Relaxed structures from a DFT study of the etch step (*O)3SiBr + HF(g) + H2O(g) → (*O)2SiBrF + *OH + H2O(g) (HF breaking the Si-O back bond, with H2O as the proton's relay) on α-cristobalite SiO2(101) with 4.9 single silanols per nm²

They can include metastable forms, forms that only their symmetry keeps from distorting, and reference structures, such as a clean host or a free molecule. Many lattices were held, and may come from another functional. Learned potentials proposed many of the starting structures, and made any amorphous part.

A slab (1 Br, 1 F, 18 H, 64 O and 32 Si atoms), relaxed in r2SCAN+rVV10 with the first 40 atoms held:
116
Lattice="12.8567 0 0 -2.0524 12.6918 0 0 0 25" pbc="T T F"
H 7.08 2.814 6
H 3.353 5.987 6
H -0.375 9.16 6
H 8.755 12.333 6
H 1.73 0.184 6.474
H 10.859 3.357 6.474
H 7.132 6.53 6.474
H 3.405 9.703 6.474
O 5.86 1.102 7.332
O 2.133 4.275 7.332
O 11.262 7.448 7.332
O 7.535 10.621 7.332
Si 6.589 2.542 7.355
Si 2.862 5.715 7.355
Si -0.866 8.888 7.355
Si 8.264 12.061 7.355
Si 2.254 0.295 7.843
O 9.267 0.518 7.774
Si 11.383 3.467 7.843
O 5.539 3.691 7.774
Si 7.656 6.64 7.843
O 1.812 6.864 7.774
Si 3.929 9.813 7.843
O 10.941 10.037 7.774
O 0 2.816 7.898
O 9.129 5.989 7.898
O 5.402 9.162 7.898
O 1.675 12.335 7.898
Si 5.232 0.017 8.345
O 2.383 1.84 8.29
Si 1.505 3.19 8.345
O 11.512 5.013 8.29
Si 10.634 6.363 8.345
O 7.785 8.186 8.29
Si 6.907 9.536 8.345
O 4.058 11.358 8.29
O 7.806 2.577 8.414
O 4.078 5.75 8.414
O 0.351 8.923 8.414
O 9.481 12.096 8.414
Si 9.106 1.721 8.843
Si 10.78 11.237 8.846
O 10.41 2.673 8.869
Si 5.376 4.891 8.855
O 6.68 5.847 8.867
Si 1.65 8.066 8.853
O 2.955 9.021 8.866
O -0.773 12.194 8.867
O 5.28 0.653 9.828
O 1.522 3.835 9.824
O 10.645 7.003 9.824
O 6.933 10.159 9.837
O 8.919 1.122 10.336
O 5.174 4.3 10.344
O 10.577 10.646 10.332
O 1.448 7.515 10.357
O 1.849 11.625 11.238
Si 4.637 0.371 11.275
O 0.142 2.184 11.309
Si 0.914 3.611 11.299
O 9.255 5.357 11.314
Si 10.041 6.772 11.302
O 5.574 8.471 11.325
Si 6.354 9.884 11.314
O 3.6 1.542 11.648
O -0.099 4.803 11.669
O 9.024 7.976 11.661
O 5.305 11.077 11.683
Si 9.471 1.345 11.836
Si -1.719 10.849 11.836
Si 5.72 4.452 11.865
Si 2.004 7.669 11.871
O 7.199 3.821 11.998
O 3.475 7.025 11.991
O -0.25 10.199 11.985
O 10.928 0.683 12.05
O 9.591 2.896 12.229
O -1.561 12.42 12.185
Si 12.469 1.069 12.347
O 5.838 6.006 12.288
O 2.146 9.227 12.312
Si 1.27 10.585 12.344
O 5.826 0.394 12.39
O 2.12 3.612 12.373
Si 8.716 4.259 12.374
O 11.248 6.817 12.369
Si 5.002 7.379 12.386
O 7.523 9.952 12.419
Si 5.115 12.274 12.738
O 8.448 0.555 12.835
Si 3.395 2.703 12.767
O 4.707 3.643 12.836
Si -0.315 5.95 12.806
Si 8.859 9.107 12.816
O 10.117 10.122 12.845
O 0.994 6.898 12.86
O 8.908 4.891 13.846
O 1.357 11.307 13.805
O 12.54 1.617 13.884
O 5.201 7.909 13.905
H 4.981 8.819 14.13
H 0.543 1.889 14.236
O 3.012 2.011 14.188
H 3.31 1.105 14.328
O -0.543 5.309 14.27
O 8.75 8.487 14.298
H 2.102 11.063 14.365
H 11.392 5.192 14.529
H 8.131 7.767 14.451
H 8.783 4.266 14.595
H 9.751 0.492 14.719
Br 4.845 11.407 14.769
H 11.05 1.324 14.903
O 10.185 1.12 15.31
H 9.311 2.264 15.524
F 8.685 3.02 15.666

A slab (1 Br, 1 F, 18 H, 64 O and 32 Si atoms), relaxed in r2SCAN+rVV10 with the first 40 atoms held:
116
Lattice="12.8567 0 0 -2.0524 12.6918 0 0 0 25" pbc="T T F"
H 7.08 2.814 6
H 3.353 5.987 6
H -0.375 9.16 6
H 8.755 12.333 6
H 1.73 0.184 6.474
H 10.859 3.357 6.474
H 7.132 6.53 6.474
H 3.405 9.703 6.474
O 5.86 1.102 7.332
O 2.133 4.275 7.332
O 11.262 7.448 7.332
O 7.535 10.621 7.332
Si 6.589 2.542 7.355
Si 2.862 5.715 7.355
Si -0.866 8.888 7.355
Si 8.264 12.061 7.355
Si 2.254 0.295 7.843
O 9.267 0.518 7.774
Si 11.383 3.467 7.843
O 5.539 3.691 7.774
Si 7.656 6.64 7.843
O 1.812 6.864 7.774
Si 3.929 9.813 7.843
O 10.941 10.037 7.774
O 0 2.816 7.898
O 9.129 5.989 7.898
O 5.402 9.162 7.898
O 1.675 12.335 7.898
Si 5.232 0.017 8.345
O 2.383 1.84 8.29
Si 1.505 3.19 8.345
O 11.512 5.013 8.29
Si 10.634 6.363 8.345
O 7.785 8.186 8.29
Si 6.907 9.536 8.345
O 4.058 11.358 8.29
O 7.806 2.577 8.414
O 4.078 5.75 8.414
O 0.351 8.923 8.414
O 9.481 12.096 8.414
Si 9.1 1.721 8.816
Si 5.378 4.888 8.845
O 10.408 2.668 8.874
O 6.679 5.847 8.864
Si 1.655 8.063 8.858
O 2.952 9.026 8.864
Si 10.778 11.237 8.853
O -0.776 12.195 8.867
O 5.305 0.658 9.826
O 1.533 3.84 9.821
O 10.673 7.01 9.819
O 6.873 10.195 9.834
O 8.875 1.063 10.28
O 5.214 4.228 10.308
O 1.52 7.47 10.355
O 10.554 10.68 10.351
Si 4.703 0.409 11.3
Si 1.01 3.634 11.329
Si 10.104 6.81 11.312
O 1.882 11.681 11.278
O 0.308 2.174 11.405
O 9.321 5.396 11.36
Si 6.377 10.057 11.374
O 5.556 8.663 11.478
O 3.691 1.622 11.649
Si 9.601 1.332 11.667
O -0.046 4.787 11.709
O 9.082 8.002 11.66
O 11.041 0.647 11.801
Si 5.817 4.475 11.791
Si -1.674 10.825 11.838
O 5.502 11.341 11.837
Si 2.088 7.674 11.867
O -0.205 10.177 11.862
O 9.723 2.884 12.038
O 7.29 3.816 11.955
O 5.972 6.062 12.021
O 3.568 7.06 12.056
O 2.178 9.242 12.239
Si 12.523 1.031 12.329
Si 8.817 4.209 12.313
Si 1.288 10.585 12.318
O -1.503 12.385 12.258
O 5.86 0.448 12.429
O 2.246 3.71 12.361
O 11.328 6.848 12.358
Si 5.122 7.389 12.383
O 7.652 10.057 12.365
Si 3.514 2.788 12.765
O 4.826 3.738 12.836
Si -0.243 5.973 12.809
Si 8.901 9.136 12.811
O 8.647 0.635 12.852
O 1.079 6.895 12.861
O 10.222 10.067 12.886
Si 5.064 12.352 13.083
H 8.925 1.066 13.74
O 1.251 11.221 13.814
O 12.332 1.556 13.875
O 9.053 4.649 13.861
O 5.494 7.629 13.945
O 3.142 2.135 14.204
H 0.253 1.928 14.309
O -0.514 5.35 14.281
H 5.18 8.472 14.311
O 8.661 8.489 14.271
H 3.523 1.274 14.407
H 7.819 8.032 14.399
H 2.034 11.025 14.35
F 7.143 0.475 14.52
H 9.066 3.911 14.486
H 11.412 5.33 14.531
Br 4.394 10.562 14.497
H 10.683 1.766 14.671
O 9.72 1.839 14.857
H 9.553 1.389 15.694

A slab (1 Br, 1 F, 18 H, 64 O and 32 Si atoms), relaxed in r2SCAN+rVV10 with the first 40 atoms held:
116
Lattice="12.8567 0 0 -2.0524 12.6918 0 0 0 25" pbc="T T F"
H 7.08 2.814 6
H 3.353 5.987 6
H -0.375 9.16 6
H 8.755 12.333 6
H 1.73 0.184 6.474
H 10.859 3.357 6.474
H 7.132 6.53 6.474
H 3.405 9.703 6.474
O 5.86 1.102 7.332
O 2.133 4.275 7.332
O 11.262 7.448 7.332
O 7.535 10.621 7.332
Si 6.589 2.542 7.355
Si 2.862 5.715 7.355
Si -0.866 8.888 7.355
Si 8.264 12.061 7.355
Si 2.254 0.295 7.843
O 9.267 0.518 7.774
Si 11.383 3.467 7.843
O 5.539 3.691 7.774
Si 7.656 6.64 7.843
O 1.812 6.864 7.774
Si 3.929 9.813 7.843
O 10.941 10.037 7.774
O 0 2.816 7.898
O 9.129 5.989 7.898
O 5.402 9.162 7.898
O 1.675 12.335 7.898
Si 5.232 0.017 8.345
O 2.383 1.84 8.29
Si 1.505 3.19 8.345
O 11.512 5.013 8.29
Si 10.634 6.363 8.345
O 7.785 8.186 8.29
Si 6.907 9.536 8.345
O 4.058 11.358 8.29
O 7.806 2.577 8.414
O 4.078 5.75 8.414
O 0.351 8.923 8.414
O 9.481 12.096 8.414
Si 9.1 1.721 8.816
Si 5.378 4.888 8.845
O 10.408 2.668 8.874
O 6.679 5.847 8.863
Si 1.655 8.063 8.858
O 2.952 9.027 8.863
Si 10.777 11.237 8.852
O -0.776 12.194 8.867
O 5.299 0.654 9.828
O 1.536 3.842 9.82
O 10.674 7.011 9.818
O 6.877 10.196 9.833
O 8.878 1.064 10.28
O 5.218 4.234 10.31
O 10.547 10.68 10.349
O 1.522 7.464 10.353
Si 4.71 0.418 11.311
Si 1.013 3.636 11.327
Si 10.109 6.814 11.313
O 1.893 11.689 11.312
O 0.314 2.175 11.402
O 9.325 5.401 11.364
Si 6.383 10.06 11.375
O 5.558 8.669 11.478
Si 9.607 1.335 11.665
O 3.702 1.634 11.662
O -0.046 4.787 11.706
O 9.088 8.005 11.663
O 11.048 0.65 11.798
Si 5.826 4.484 11.79
O -0.202 10.175 11.836
Si -1.67 10.825 11.83
O 5.512 11.347 11.838
Si 2.092 7.67 11.863
O 9.731 2.888 12.033
O 7.298 3.82 11.954
O 5.984 6.071 12.019
O 3.574 7.058 12.05
O 2.18 9.238 12.229
O -1.495 12.385 12.249
Si 12.531 1.03 12.325
Si 8.824 4.21 12.314
Si 1.283 10.576 12.324
O 5.877 0.468 12.43
O 2.248 3.717 12.36
O 11.335 6.852 12.357
Si 5.126 7.393 12.382
O 7.657 10.059 12.366
Si 3.521 2.807 12.77
O 4.833 3.756 12.838
Si -0.239 5.972 12.808
Si 8.908 9.14 12.812
O 8.655 0.642 12.853
O 1.086 6.889 12.859
O 10.23 10.072 12.885
Si 5.072 12.356 13.082
H 8.939 1.068 13.74
O 1.208 11.174 13.831
O 12.342 1.556 13.872
O 9.063 4.643 13.864
O 5.492 7.637 13.945
O 3.145 2.173 14.217
H 0.266 1.918 14.31
O -0.511 5.348 14.279
H 5.165 8.475 14.31
O 8.672 8.498 14.275
H 7.829 8.045 14.407
H 1.996 11.009 14.368
F 7.163 0.461 14.528
H 3.606 1.372 14.485
H 9.087 3.902 14.485
H 11.415 5.329 14.529
Br 4.36 10.564 14.476
H 10.702 1.77 14.661
O 9.74 1.84 14.855
H 9.583 1.389 15.693

A slab (1 Br, 1 F, 18 H, 64 O and 32 Si atoms), relaxed in r2SCAN+rVV10 with the first 40 atoms held:
116
Lattice="12.8567 0 0 -2.0524 12.6918 0 0 0 25" pbc="T T F"
H 7.08 2.814 6
H 3.353 5.987 6
H -0.375 9.16 6
H 8.755 12.333 6
H 1.73 0.184 6.474
H 10.859 3.357 6.474
H 7.132 6.53 6.474
H 3.405 9.703 6.474
O 5.86 1.102 7.332
O 2.133 4.275 7.332
O 11.262 7.448 7.332
O 7.535 10.621 7.332
Si 6.589 2.542 7.355
Si 2.862 5.715 7.355
Si -0.866 8.888 7.355
Si 8.264 12.061 7.355
Si 2.254 0.295 7.843
O 9.267 0.518 7.774
Si 11.383 3.467 7.843
O 5.539 3.691 7.774
Si 7.656 6.64 7.843
O 1.812 6.864 7.774
Si 3.929 9.813 7.843
O 10.941 10.037 7.774
O 0 2.816 7.898
O 9.129 5.989 7.898
O 5.402 9.162 7.898
O 1.675 12.335 7.898
Si 5.232 0.017 8.345
O 2.383 1.84 8.29
Si 1.505 3.19 8.345
O 11.512 5.013 8.29
Si 10.634 6.363 8.345
O 7.785 8.186 8.29
Si 6.907 9.536 8.345
O 4.058 11.358 8.29
O 7.806 2.577 8.414
O 4.078 5.75 8.414
O 0.351 8.923 8.414
O 9.481 12.096 8.414
O 10.413 2.661 8.846
Si 10.769 11.239 8.844
Si 9.105 1.715 8.857
Si 5.371 4.886 8.854
O 6.678 5.837 8.862
Si 1.655 8.066 8.854
O 2.956 9.025 8.866
O -0.773 12.181 8.866
O 1.558 3.896 9.795
O 10.74 7.021 9.811
O 6.848 10.155 9.846
O 5.307 0.575 9.867
O 5.134 4.265 10.329
O 10.445 10.699 10.33
O 8.972 1.161 10.377
O 1.508 7.511 10.365
O 1.614 11.576 11.06
Si 4.564 0.217 11.248
O 5.795 8.16 11.208
O 0.311 2.213 11.291
Si 1.031 3.661 11.295
O 8.993 5.725 11.266
Si 10.079 6.912 11.27
Si 6.284 9.697 11.283
O 3.599 1.441 11.626
O 9.258 8.266 11.557
O 9.874 3.318 11.657
O -0.003 4.808 11.732
Si 9.623 1.72 11.764
O 7.286 3.823 11.802
Si 5.758 4.32 11.826
O 4.998 10.589 11.759
Si 11.008 10.896 11.827
Si 2.003 7.746 11.893
O -0.452 10.088 11.891
O 11.003 0.916 12.051
O 3.498 7.19 12.122
O -1.547 12.45 12.147
Si 8.761 4.398 12.153
Si 1.034 10.598 12.222
Si 12.568 1.146 12.335
O 2.296 3.662 12.308
O 2.012 9.32 12.285
O 5.74 5.826 12.382
O 11.217 6.732 12.399
Si 5.083 7.285 12.392
O 7.423 9.95 12.397
O 3.592 12.654 12.468
Si 3.454 2.616 12.728
O 4.867 3.391 12.816
Si -0.277 5.962 12.846
Si 8.811 9.218 12.774
O 0.97 6.989 12.862
O 9.97 10.337 12.935
O 8.646 1.633 13.037
Si 4.542 11.475 13.01
H 8.518 0.807 13.509
O 0.99 11.458 13.615
O 8.946 4.794 13.712
F 5.859 12.014 13.724
O 5.365 7.985 13.825
O -0.106 1.698 13.87
H 3.101 0.958 14.149
O 2.955 1.916 14.12
H 6.284 8.004 14.13
O 8.489 8.386 14.135
H 0.81 1.858 14.155
H 9.43 4.148 14.255
O -0.387 5.404 14.345
H 1.609 11.152 14.295
H 9.042 7.628 14.352
H 11.822 4.722 14.602
H 11.484 2.624 14.704
Br 3.714 10.467 14.794
O 10.876 3.293 15.088
H 10.833 3.105 16.03

A slab (1 Br, 1 F, 18 H, 64 O and 32 Si atoms), relaxed in r2SCAN+rVV10 with the first 40 atoms held:
116
Lattice="12.8567 0 0 -2.0524 12.6918 0 0 0 25" pbc="T T F"
H 7.08 2.814 6
H 3.353 5.987 6
H -0.375 9.16 6
H 8.755 12.333 6
H 1.73 0.184 6.474
H 10.859 3.357 6.474
H 7.132 6.53 6.474
H 3.405 9.703 6.474
O 5.86 1.102 7.332
O 2.133 4.275 7.332
O 11.262 7.448 7.332
O 7.535 10.621 7.332
Si 6.589 2.542 7.355
Si 2.862 5.715 7.355
Si -0.866 8.888 7.355
Si 8.264 12.061 7.355
Si 2.254 0.295 7.843
O 9.267 0.518 7.774
Si 11.383 3.467 7.843
O 5.539 3.691 7.774
Si 7.656 6.64 7.843
O 1.812 6.864 7.774
Si 3.929 9.813 7.843
O 10.941 10.037 7.774
O 0 2.816 7.898
O 9.129 5.989 7.898
O 5.402 9.162 7.898
O 1.675 12.335 7.898
Si 5.232 0.017 8.345
O 2.383 1.84 8.29
Si 1.505 3.19 8.345
O 11.512 5.013 8.29
Si 10.634 6.363 8.345
O 7.785 8.186 8.29
Si 6.907 9.536 8.345
O 4.058 11.358 8.29
O 7.806 2.577 8.414
O 4.078 5.75 8.414
O 0.351 8.923 8.414
O 9.481 12.096 8.414
Si 9.107 1.725 8.847
Si 5.372 4.89 8.85
Si 10.778 11.234 8.85
O 10.413 2.672 8.868
O 6.679 5.842 8.866
Si 1.653 8.067 8.852
O 2.955 9.025 8.864
O -0.775 12.191 8.868
O 5.284 0.652 9.828
O 1.513 3.83 9.827
O 10.703 6.997 9.825
O 6.912 10.166 9.835
O 5.125 4.289 10.327
O 1.475 7.499 10.349
O 10.557 10.635 10.333
O 8.927 1.176 10.362
O 9.217 5.328 11.178
O 1.811 11.656 11.236
Si 4.631 0.385 11.273
O 0.167 2.153 11.317
Si 0.909 3.6 11.303
Si 10.038 6.724 11.267
O 5.541 8.5 11.335
Si 6.327 9.91 11.316
O 3.604 1.574 11.625
O 9.021 7.936 11.591
O -0.123 4.774 11.678
O 5.33 11.137 11.696
Si 5.683 4.467 11.836
Si 11.101 10.806 11.848
Si 9.449 1.412 11.872
O 7.16 3.822 11.934
Si 1.985 7.683 11.877
O -0.271 10.197 11.987
O 10.903 0.757 12.114
O 3.451 7.043 12.073
O 5.831 6.027 12.215
O -1.634 12.375 12.22
O 9.556 2.961 12.312
Si 8.652 4.314 12.309
O 2.126 9.249 12.278
Si 1.25 10.599 12.336
O 5.807 0.409 12.398
Si 12.467 1.064 12.367
O 2.114 3.623 12.377
O 11.167 6.702 12.42
Si 4.99 7.397 12.402
O 7.528 9.951 12.393
Si 3.391 2.715 12.76
O 4.694 3.67 12.841
Si -0.327 5.914 12.83
O 0.923 6.939 12.826
Si 8.814 9.037 12.761
O 10.099 10.023 12.846
Si 5.107 12.311 12.775
O 8.415 0.637 12.866
O 8.713 5.092 13.728
O 1.355 11.313 13.8
O -0.251 1.615 13.902
O 5.125 7.96 13.911
H 0.634 1.823 14.237
O 3.007 1.996 14.17
H 8.712 7.362 14.229
O 8.472 8.298 14.165
H 3.335 1.099 14.307
O -0.399 5.303 14.309
H 6.013 8.109 14.259
H 2.068 11.01 14.374
H 9.206 4.669 14.461
H 11.694 4.813 14.651
H 9.615 1.136 14.846
Br 4.859 11.475 14.798
H 11.162 1.405 14.882
O 10.317 1.558 15.361
H 10.258 2.928 15.429
F 10.299 3.952 15.464

A slab (1 Br, 1 F, 18 H, 64 O and 32 Si atoms), relaxed in r2SCAN+rVV10 with the first 40 atoms held:
116
Lattice="12.8567 0 0 -2.0524 12.6918 0 0 0 25" pbc="T T F"
H 7.08 2.814 6
H 3.353 5.987 6
H -0.375 9.16 6
H 8.755 12.333 6
H 1.73 0.184 6.474
H 10.859 3.357 6.474
H 7.132 6.53 6.474
H 3.405 9.703 6.474
O 5.86 1.102 7.332
O 2.133 4.275 7.332
O 11.262 7.448 7.332
O 7.535 10.621 7.332
Si 6.589 2.542 7.355
Si 2.862 5.715 7.355
Si -0.866 8.888 7.355
Si 8.264 12.061 7.355
Si 2.254 0.295 7.843
O 9.267 0.518 7.774
Si 11.383 3.467 7.843
O 5.539 3.691 7.774
Si 7.656 6.64 7.843
O 1.812 6.864 7.774
Si 3.929 9.813 7.843
O 10.941 10.037 7.774
O 0 2.816 7.898
O 9.129 5.989 7.898
O 5.402 9.162 7.898
O 1.675 12.335 7.898
Si 5.232 0.017 8.345
O 2.383 1.84 8.29
Si 1.505 3.19 8.345
O 11.512 5.013 8.29
Si 10.634 6.363 8.345
O 7.785 8.186 8.29
Si 6.907 9.536 8.345
O 4.058 11.358 8.29
O 7.806 2.577 8.414
O 4.078 5.75 8.414
O 0.351 8.923 8.414
O 9.481 12.096 8.414
Si 9.107 1.719 8.845
Si 5.377 4.893 8.848
Si 10.777 11.238 8.85
O 10.407 2.677 8.867
O 6.681 5.847 8.866
Si 1.65 8.066 8.858
O 2.956 9.02 8.866
O -0.771 12.189 8.866
O 5.277 0.637 9.834
O 1.549 3.824 9.828
O 10.649 7.005 9.825
O 6.921 10.169 9.83
O 8.932 1.121 10.339
O 5.177 4.303 10.337
O 10.537 10.676 10.341
O 1.453 7.513 10.363
O 0.103 2.139 11.219
Si 4.624 0.401 11.286
Si 0.893 3.555 11.273
O 9.206 5.4 11.313
Si 10.02 6.803 11.294
O 5.484 8.555 11.329
Si 6.313 9.943 11.302
O 1.813 11.668 11.302
O 3.604 1.609 11.599
O -0.125 4.758 11.617
O 9.023 8.017 11.641
O 5.321 11.183 11.647
Si 9.465 1.379 11.843
Si -1.752 10.853 11.847
Si 5.685 4.509 11.859
Si 1.956 7.684 11.897
O -0.288 10.192 11.938
O 10.91 0.722 12.102
O 7.157 3.862 12.051
O 3.436 7.062 12.07
O 9.585 2.949 12.178
O 5.823 6.073 12.23
O -1.593 12.418 12.244
Si 8.683 4.282 12.348
O 2.067 9.237 12.342
O 5.801 0.445 12.408
Si 12.463 1.092 12.356
O 2.041 3.53 12.413
O 11.209 6.783 12.383
Si 4.973 7.435 12.392
O 7.489 9.979 12.401
Si 1.211 10.608 12.383
O 8.386 0.682 12.85
Si 3.395 2.716 12.773
O 4.651 3.737 12.831
Si -0.353 5.889 12.759
O 0.935 6.863 12.846
Si 8.812 9.132 12.809
Si 5.096 12.327 12.757
O 10.093 10.114 12.861
O -0.204 1.776 13.823
O 8.764 4.788 13.899
O 5.26 7.945 13.908
O 1.299 11.214 13.878
H 1.153 12.154 14.037
H 0.663 1.683 14.238
O 3.167 1.956 14.183
H 9.623 5.084 14.233
O -0.725 5.176 14.171
H 4.904 8.798 14.187
H -0.382 4.289 14.328
O 8.628 8.467 14.267
H 7.942 1.87 14.521
H 7.752 8.122 14.474
H 3.907 2.007 14.832
Br 4.889 11.432 14.755
H 7.888 3.37 14.903
O 7.58 2.487 15.173
H 6.158 2.275 15.512
F 5.23 2.09 15.79

A slab (1 Br, 1 F, 18 H, 64 O and 32 Si atoms), relaxed in r2SCAN+rVV10 with the first 40 atoms held:
116
Lattice="12.8567 0 0 -2.0524 12.6918 0 0 0 25" pbc="T T F"
H 7.08 2.814 6
H 3.353 5.987 6
H -0.375 9.16 6
H 8.755 12.333 6
H 1.73 0.184 6.474
H 10.859 3.357 6.474
H 7.132 6.53 6.474
H 3.405 9.703 6.474
O 5.86 1.102 7.332
O 2.133 4.275 7.332
O 11.262 7.448 7.332
O 7.535 10.621 7.332
Si 6.589 2.542 7.355
Si 2.862 5.715 7.355
Si -0.866 8.888 7.355
Si 8.264 12.061 7.355
Si 2.254 0.295 7.843
O 9.267 0.518 7.774
Si 11.383 3.467 7.843
O 5.539 3.691 7.774
Si 7.656 6.64 7.843
O 1.812 6.864 7.774
Si 3.929 9.813 7.843
O 10.941 10.037 7.774
O 0 2.816 7.898
O 9.129 5.989 7.898
O 5.402 9.162 7.898
O 1.675 12.335 7.898
Si 5.232 0.017 8.345
O 2.383 1.84 8.29
Si 1.505 3.19 8.345
O 11.512 5.013 8.29
Si 10.634 6.363 8.345
O 7.785 8.186 8.29
Si 6.907 9.536 8.345
O 4.058 11.358 8.29
O 7.806 2.577 8.414
O 4.078 5.75 8.414
O 0.351 8.923 8.414
O 9.481 12.096 8.414
Si 9.106 1.724 8.846
Si 1.653 8.067 8.85
O 10.412 2.672 8.867
Si 5.374 4.89 8.85
O 6.679 5.844 8.866
O 2.954 9.024 8.865
Si 10.778 11.235 8.851
O -0.775 12.192 8.867
O 5.275 0.656 9.827
O 1.514 3.825 9.829
O 10.696 6.996 9.825
O 6.915 10.17 9.834
O 5.141 4.287 10.329
O 1.477 7.496 10.348
O 10.565 10.642 10.338
O 8.92 1.162 10.353
O 9.226 5.341 11.221
O 1.789 11.672 11.236
Si 4.619 0.396 11.273
O 0.151 2.169 11.335
Si 0.903 3.606 11.304
Si 10.038 6.739 11.273
O 5.551 8.496 11.323
Si 6.325 9.912 11.312
O 3.6 1.591 11.632
O 9.028 7.957 11.591
O -0.116 4.8 11.662
O 5.308 11.123 11.689
Si 5.703 4.468 11.838
Si 9.445 1.398 11.863
Si 2.004 7.698 11.866
Si 11.101 10.823 11.856
O 7.174 3.817 11.955
O -0.275 10.203 12.009
O 10.898 0.735 12.092
O 3.463 7.049 12.069
O 5.846 6.03 12.209
O -1.627 12.392 12.225
O 9.562 2.944 12.288
Si 8.672 4.305 12.339
O 2.136 9.264 12.255
Si 1.249 10.608 12.339
O 5.796 0.407 12.396
Si 12.45 1.07 12.379
O 2.106 3.643 12.385
O 11.187 6.741 12.409
Si 5.006 7.397 12.395
O 7.518 9.957 12.399
O 8.411 0.612 12.849
Si 3.39 2.738 12.761
O 4.694 3.69 12.84
Si -0.317 5.946 12.8
O 0.949 6.954 12.834
Si 8.813 9.053 12.765
Si 5.095 12.302 12.765
O 10.091 10.047 12.851
O 8.781 5.068 13.755
O 1.368 11.298 13.812
O 12.559 1.619 13.913
O 5.136 7.961 13.905
O 3.004 2.043 14.183
O 8.478 8.307 14.166
H 0.586 1.795 14.265
O -0.516 5.292 14.265
H 8.767 7.388 14.255
H 6.024 8.103 14.256
H 2.138 11.054 14.338
H 3.379 1.175 14.368
H 8.822 4.507 14.564
H 9.64 0.752 14.76
Br 4.845 11.472 14.792
H 11.014 1.472 14.902
H 0.215 5.347 14.883
O 10.145 1.346 15.33
H 9.399 2.581 15.586
F 8.861 3.392 15.763

A slab (1 Br, 1 F, 18 H, 64 O and 32 Si atoms), relaxed in r2SCAN+rVV10 with the first 40 atoms held:
116
Lattice="12.8567 0 0 -2.0524 12.6918 0 0 0 25" pbc="T T F"
H 7.08 2.814 6
H 3.353 5.987 6
H -0.375 9.16 6
H 8.755 12.333 6
H 1.73 0.184 6.474
H 10.859 3.357 6.474
H 7.132 6.53 6.474
H 3.405 9.703 6.474
O 5.86 1.102 7.332
O 2.133 4.275 7.332
O 11.262 7.448 7.332
O 7.535 10.621 7.332
Si 6.589 2.542 7.355
Si 2.862 5.715 7.355
Si -0.866 8.888 7.355
Si 8.264 12.061 7.355
Si 2.254 0.295 7.843
O 9.267 0.518 7.774
Si 11.383 3.467 7.843
O 5.539 3.691 7.774
Si 7.656 6.64 7.843
O 1.812 6.864 7.774
Si 3.929 9.813 7.843
O 10.941 10.037 7.774
O 0 2.816 7.898
O 9.129 5.989 7.898
O 5.402 9.162 7.898
O 1.675 12.335 7.898
Si 5.232 0.017 8.345
O 2.383 1.84 8.29
Si 1.505 3.19 8.345
O 11.512 5.013 8.29
Si 10.634 6.363 8.345
O 7.785 8.186 8.29
Si 6.907 9.536 8.345
O 4.058 11.358 8.29
O 7.806 2.577 8.414
O 4.078 5.75 8.414
O 0.351 8.923 8.414
O 9.481 12.096 8.414
Si 9.108 1.72 8.846
Si 5.377 4.893 8.848
O 10.406 2.679 8.867
O 6.681 5.847 8.866
Si 1.65 8.065 8.854
O 2.954 9.021 8.865
Si 10.779 11.237 8.85
O -0.772 12.19 8.866
O 5.239 0.641 9.838
O 1.543 3.847 9.814
O 10.648 7.005 9.826
O 6.935 10.172 9.827
O 8.945 1.127 10.347
O 5.18 4.3 10.335
O 10.559 10.656 10.338
O 1.456 7.491 10.35
O 0.126 2.164 11.225
Si 4.618 0.424 11.313
Si 0.894 3.59 11.263
O 9.222 5.406 11.333
Si 10.029 6.812 11.3
O 5.488 8.564 11.321
Si 6.325 9.946 11.297
O 1.842 11.675 11.364
O -0.139 4.783 11.603
O 9.027 8.025 11.642
O 5.333 11.193 11.629
O 3.613 1.627 11.676
Si 9.494 1.382 11.847
Si -1.734 10.855 11.844
Si 5.701 4.515 11.851
Si 1.98 7.666 11.875
O 7.169 3.858 12.037
O 3.457 7.035 12.042
O -0.273 10.186 11.966
O 10.943 0.741 12.106
O 9.594 2.951 12.194
O 5.86 6.083 12.205
O -1.572 12.423 12.199
O 2.114 9.226 12.287
O 5.835 0.476 12.398
Si 12.502 1.101 12.356
O 2.059 3.613 12.379
Si 8.69 4.282 12.357
O 11.222 6.81 12.388
Si 4.989 7.429 12.372
O 7.492 9.984 12.403
Si 1.229 10.58 12.4
Si 5.118 12.341 12.73
Si 3.383 2.784 12.804
O 4.671 3.769 12.84
Si -0.344 5.909 12.755
O 0.956 6.87 12.84
Si 8.823 9.143 12.808
O 8.428 0.662 12.86
O 10.099 10.129 12.857
O -0.136 1.755 13.828
O 8.747 4.781 13.911
O 5.261 7.934 13.894
O 1.194 11.161 13.907
H 0.746 1.662 14.218
O -0.711 5.199 14.169
H 4.927 8.799 14.16
O 3.063 2.168 14.255
H 9.602 5.076 14.255
O 8.641 8.483 14.269
H 2.005 11.439 14.343
H -0.307 4.346 14.365
H 8.029 1.855 14.523
H 7.776 8.107 14.468
Br 4.844 11.402 14.719
H 3.829 1.969 14.831
H 7.845 3.339 14.912
O 7.592 2.434 15.164
H 6.18 2.033 15.418
F 5.287 1.671 15.617
